Relaxed crystal structures

Sr2P2O7 (C2/c), relaxed in r2SCAN+rVV10:
{"group": "C2/c", "cell": {"a": 11.986, "b": 6.928, "c": 6.856, "beta": 90.85}, "sites": [["Sr", "8f", 0.3506, 0.6431, 0.6413], ["P", "8f", 0.3979, 0.1755, 0.6313], ["O", "4e", 0.5, 0.0746, 0.75], ["O", "8f", 0.4453, 0.3033, 0.4704], ["O", "8f", 0.3246, 0.0122, 0.5617], ["O", "8f", 0.339, 0.305, 0.7783]]}

SrMgP2O7 (C2/c), relaxed in r2SCAN+rVV10:
{"group": "C2/c", "cell": {"a": 5.28, "b": 9.07, "c": 12.795, "beta": 91.37}, "sites": [["Mg", "4a", 0, 0, 0], ["Sr", "4e", 0, 0.9512, 0.25], ["P", "8f", -0.0037, 0.3201, 0.1252], ["O", "4e", 0, 0.3708, 0.25], ["O", "8f", 0.0298, 0.1542, 0.1246], ["O", "8f", 0.2193, 0.4042, 0.085], ["O", "8f", 0.737, 0.3706, 0.0887]]}

SrMgP2O7 (P21), relaxed in r2SCAN+rVV10:
{"group": "P2_1", "cell": {"a": 5.197, "b": 8.345, "c": 7.003, "beta": 114.16}, "sites": [["Sr", "2a", 0.0828, 0.341, 0.5742], ["Mg", "2a", 0.3967, 0.1777, 0.2023], ["P", "2a", 0.4583, 0.551, 0.3951], ["P", "2a", 0.2404, 0.7872, 0.0449], ["O", "2a", 0.3695, 0.3798, 0.3419], ["O", "2a", 0.2679, 0.6272, 0.4861], ["O", "2a", 0.7644, 0.5738, 0.5475], ["O", "2a", 0.4447, 0.6449, 0.1909], ["O", "2a", 0.2534, 0.7578, 0.8359], ["O", "2a", 0.3955, 0.9389, 0.1507], ["O", "2a", 0.954, 0.7624, 0.0511]]}

BaSrP2O7 (Cmc21), relaxed in r2SCAN+rVV10:
{"group": "Cmc2_1", "cell": {"a": 5.405, "b": 13.164, "c": 8.962}, "sites": [["Ba", "4a", 0, 0.1839, 0], ["Sr", "4a", 0, 0.4887, 0.1935], ["P", "4a", 0, 0.0577, 0.3942], ["P", "4a", 0, 0.2102, 0.6316], ["O", "4a", 0, 0.0684, 0.2265], ["O", "4a", 0, 0.1734, 0.4578], ["O", "4a", 0, 0.3252, 0.6123], ["O", "8b", 0.2354, 0.0062, 0.4486], ["O", "8b", 0.2351, 0.172, 0.7037]]}

SrMgP2O7 (P-1), relaxed in r2SCAN+rVV10:
{"group": "P-1", "cell": {"a": 7.237, "b": 6.561, "c": 6.585, "alpha": 91.36, "beta": 84.43, "gamma": 57.1}, "sites": [["Sr", "2i", 0.7274, 0.989, 0.6409], ["Mg", "2i", -0.0931, 0.3775, 0.8512], ["P", "2i", 0.2244, 0.5288, 0.6322], ["P", "2i", 0.3638, 0.7985, 0.8655], ["O", "2i", 0.3974, 0.5812, 0.7099], ["O", "2i", 0.1138, 0.6973, 0.465], ["O", "2i", 0.2546, 0.7819, 0.0682], ["O", "2i", 0.3607, 0.2659, 0.5533], ["O", "2i", 0.5979, 0.7342, 0.8769], ["O", "2i", 0.0487, 0.5869, 0.8171], ["O", "2i", 0.2098, 1.0341, 0.7747]]}

BaSrP2O7 (P21), relaxed in r2SCAN+rVV10:
{"group": "P2_1", "cell": {"a": 5.415, "b": 9.264, "c": 7.248, "beta": 111.8}, "sites": [["Ba", "2a", 0.0402, 0.345, 0.5354], ["Sr", "2a", 0.3714, 0.1629, 0.1681], ["P", "2a", 0.4612, 0.5501, 0.3897], ["P", "2a", 0.2467, 0.7738, 0.0751], ["O", "2a", 0.4384, 0.3894, 0.3498], ["O", "2a", 0.2607, 0.604, 0.4749], ["O", "2a", 0.7423, 0.5924, 0.5259], ["O", "2a", 0.4093, 0.6266, 0.1776], ["O", "2a", 0.1943, 0.7476, 0.8566], ["O", "2a", 0.4361, 0.897, 0.1678], ["O", "2a", -0.0093, 0.7776, 0.1147]]}

NaSrPO4 (P3m1), relaxed in r2SCAN:
{"group": "P3m1", "cell": {"a": 5.467, "c": 6.933}, "sites": [["Na", "1a", 0, 0, 0], ["Sr", "1a", 0, 0, 0.4844], ["Sr", "1b", "1/3", "2/3", 0.8483], ["Na", "1c", "2/3", "1/3", 0.1696], ["P", "1b", "1/3", "2/3", 0.2855], ["P", "1c", "2/3", "1/3", 0.7029], ["O", "1b", "1/3", "2/3", 0.5059], ["O", "1c", "2/3", "1/3", 0.4845], ["O", "3d", 0.182, -0.182, 0.203], ["O", "3d", -0.1807, 0.1807, 0.7843]]}

NaSrPO4 (C2/m), relaxed in r2SCAN+rVV10:
{"group": "C2/m", "cell": {"a": 9.575, "b": 5.524, "c": 6.98, "beta": 87.8}, "sites": [["Na", "2a", 0, 0, 0], ["Na", "2c", 0, 0, 0.5], ["Sr", "4i", 0.3491, 0, 0.8213], ["P", "4i", 0.3122, 0, 0.2746], ["O", "4i", 0.3459, 0, 0.4844], ["O", "4i", 0.1534, 0, 0.2429], ["O", "8j", 0.3763, 0.2232, 0.1677]]}
